Relaxed surfaces of Mn2Al3 (I4/mmm)

Miller indices refer to the conventional cell with roughly a = 2.8 Å, c = 17.9 Å. A slab's termination, or an adsorbate's site, needn't be the most stable one. Unless it was free, the lattice is the bulk crystal's, which may come from another functional.

A (001) slab (6 Al and 4 Mn atoms, net moment 0.1 μB), relaxed in r2SCAN:
10
Lattice="2.7741 0 0 0 2.7741 0 0 0 30.6202" pbc="T T F"
Al 1.387 1.387 7.201
Mn 0 0 8.906
Al 1.387 1.387 10.698
Mn 0 0 12.501
Al 1.387 1.387 14.265
Al 0 0 16.355
Mn 1.387 1.387 18.119
Al 0 0 19.923
Mn 1.387 1.387 21.714
Al 0 0 23.419

A (001) slab with H added as an adsorbate (30 Al, 1 H and 20 Mn atoms, net moment 1.6 μB), relaxed in r2SCAN with the first 25 atoms held:
51
Lattice="2.7741 5.5482 0 -5.5482 2.7741 0 0 0 30.6202" pbc="T T F"
Al -1.387 1.387 5.951
Al -4.161 4.161 5.951
Al -1.387 4.161 5.951
Al 1.387 4.161 5.951
Al -1.387 6.935 5.951
Mn 0 0 7.656
Mn -2.774 2.774 7.656
Mn 0 2.774 7.656
Mn -2.774 5.548 7.656
Mn 0 5.548 7.656
Al -1.387 1.387 9.448
Al -4.161 4.161 9.448
Al -1.387 4.161 9.448
Al 1.387 4.161 9.448
Al -1.387 6.935 9.448
Mn 0 0 11.251
Mn -2.774 2.774 11.251
Mn 0 2.774 11.251
Mn -2.774 5.548 11.251
Mn 0 5.548 11.251
Al -1.387 1.387 13.015
Al -4.161 4.161 13.015
Al -1.387 4.161 13.015
Al 1.387 4.161 13.015
Al -1.387 6.935 13.015
Al 0 0 15.11
Al -2.772 2.775 15.114
Al -0.001 2.776 15.114
Al -2.773 5.546 15.114
Al -0.002 5.547 15.114
Mn -1.388 1.387 16.873
Mn -4.162 4.162 16.873
Mn -1.387 4.161 16.891
Mn 1.388 4.16 16.873
Mn -1.386 6.936 16.873
Al 0 0 18.651
Al -2.774 2.763 18.671
Al 0.011 2.774 18.671
Al -2.785 5.548 18.671
Al 0 5.559 18.671
Mn -1.36 1.368 20.444
Mn -4.18 4.134 20.445
Mn -1.387 4.161 20.374
Mn 1.406 4.188 20.444
Mn -1.414 6.954 20.444
Al -2.728 2.765 22.062
Al 0.009 2.82 22.062
Al -2.783 5.502 22.062
Al -0.046 5.557 22.062
Al 0 0 22.244
H 2.773 5.547 23.847

A (001) slab with H added as an adsorbate (30 Al, 1 H and 20 Mn atoms, net moment 0.9 μB), relaxed in r2SCAN with the first 25 atoms held:
51
Lattice="2.7741 5.5482 0 -5.5482 2.7741 0 0 0 30.6202" pbc="T T F"
Al -1.387 1.387 5.951
Al -4.161 4.161 5.951
Al -1.387 4.161 5.951
Al 1.387 4.161 5.951
Al -1.387 6.935 5.951
Mn 0 0 7.656
Mn -2.774 2.774 7.656
Mn 0 2.774 7.656
Mn -2.774 5.548 7.656
Mn 0 5.548 7.656
Al -1.387 1.387 9.448
Al -4.161 4.161 9.448
Al -1.387 4.161 9.448
Al 1.387 4.161 9.448
Al -1.387 6.935 9.448
Mn 0 0 11.251
Mn -2.774 2.774 11.251
Mn 0 2.774 11.251
Mn -2.774 5.548 11.251
Mn 0 5.548 11.251
Al -1.387 1.387 13.015
Al -4.161 4.161 13.015
Al -1.387 4.161 13.015
Al 1.387 4.161 13.015
Al -1.387 6.935 13.015
Al 0 0 15.124
Al -2.779 2.775 15.116
Al 0.006 2.772 15.121
Al 0.005 5.547 15.116
Al -2.78 5.55 15.121
Mn -1.391 1.394 16.879
Mn -4.16 4.156 16.897
Mn -1.387 4.161 16.853
Mn 1.386 4.167 16.897
Mn -1.383 6.929 16.879
Al 0 0 18.678
Al -2.771 2.772 18.679
Al -0.012 2.782 18.664
Al -2.762 5.54 18.664
Al -0.003 5.55 18.679
Mn -4.153 4.162 20.4
Mn 1.379 4.16 20.4
Mn -1.375 1.412 20.472
Mn -1.387 4.161 20.515
Mn -1.399 6.91 20.472
Al 0 0 22.101
Al -2.795 2.764 22.151
Al 0.08 2.776 22.201
Al -2.854 5.546 22.201
Al 0.021 5.559 22.151
H 1.387 2.774 23.448

A (001) slab with N added as an adsorbate (30 Al, 20 Mn and 1 N atoms, net moment 1.7 μB), relaxed in r2SCAN with the first 25 atoms held:
51
Lattice="2.7741 5.5482 0 -5.5482 2.7741 0 0 0 30.6202" pbc="T T F"
Al -1.387 1.387 5.951
Al -4.161 4.161 5.951
Al -1.387 4.161 5.951
Al 1.387 4.161 5.951
Al -1.387 6.935 5.951
Mn 0 0 7.656
Mn -2.774 2.774 7.656
Mn 0 2.774 7.656
Mn -2.774 5.548 7.656
Mn 0 5.548 7.656
Al -1.387 1.387 9.448
Al -4.161 4.161 9.448
Al -1.387 4.161 9.448
Al 1.387 4.161 9.448
Al -1.387 6.935 9.448
Mn 0 0 11.251
Mn -2.774 2.774 11.251
Mn 0 2.774 11.251
Mn -2.774 5.548 11.251
Mn 0 5.548 11.251
Al -1.387 1.387 13.015
Al -4.161 4.161 13.015
Al -1.387 4.161 13.015
Al 1.387 4.161 13.015
Al -1.387 6.935 13.015
Al -5.546 2.776 15.116
Al -2.776 2.776 15.116
Al 0.002 2.772 15.116
Al -2.776 5.546 15.116
Al 0 5.548 15.112
Mn -1.39 1.385 16.876
Mn -4.161 4.161 16.897
Mn -1.384 4.163 16.876
Mn 1.385 4.164 16.876
Mn -1.385 6.932 16.876
Al -2.767 2.765 18.681
Al -0.007 2.783 18.681
Al 0 5.548 18.691
Al 2.765 5.541 18.681
Al -2.765 5.555 18.681
Mn -4.161 4.161 20.353
Mn -1.416 1.402 20.494
Mn -1.358 4.146 20.494
Mn 1.402 4.19 20.494
Mn -1.402 6.906 20.494
Al 0.067 2.728 22.135
Al -5.502 2.841 22.135
Al -2.841 2.82 22.135
Al -2.82 5.481 22.135
Al 0 5.548 22.218
N -4.161 4.161 22.755

A (001) slab (30 Al and 20 Mn atoms, net moment 0.8 μB), relaxed in r2SCAN with the first 25 atoms held:
50
Lattice="2.7741 5.5482 0 -5.5482 2.7741 0 0 0 30.6202" pbc="T T F"
Al -1.387 1.387 5.951
Al -4.161 4.161 5.951
Al -1.387 4.161 5.951
Al 1.387 4.161 5.951
Al -1.387 6.935 5.951
Mn 0 0 7.656
Mn -2.774 2.774 7.656
Mn 0 2.774 7.656
Mn -2.774 5.548 7.656
Mn 0 5.548 7.656
Al -1.387 1.387 9.448
Al -4.161 4.161 9.448
Al -1.387 4.161 9.448
Al 1.387 4.161 9.448
Al -1.387 6.935 9.448
Mn 0 0 11.251
Mn -2.774 2.774 11.251
Mn 0 2.774 11.251
Mn -2.774 5.548 11.251
Mn 0 5.548 11.251
Al -1.387 1.387 13.015
Al -4.161 4.161 13.015
Al -1.387 4.161 13.015
Al 1.387 4.161 13.015
Al -1.387 6.935 13.015
Al 0 0 15.12
Al -2.774 2.774 15.12
Al 0 2.774 15.12
Al -2.774 5.548 15.12
Al 0 5.548 15.121
Mn -1.387 1.387 16.886
Mn -4.161 4.161 16.883
Mn -1.387 4.161 16.886
Mn 1.387 4.161 16.886
Mn -1.387 6.935 16.886
Al 0 0.001 18.686
Al -2.775 2.774 18.686
Al 0.001 2.774 18.686
Al -2.774 5.548 18.686
Al 0 5.548 18.687
Mn -1.388 1.388 20.477
Mn -4.161 4.161 20.478
Mn -1.386 4.16 20.477
Mn 1.388 4.162 20.477
Mn -1.388 6.934 20.477
Al 0.001 0.003 22.185
Al -2.777 2.776 22.185
Al 0.003 2.773 22.185
Al -2.776 5.545 22.185
Al 0 5.548 22.181
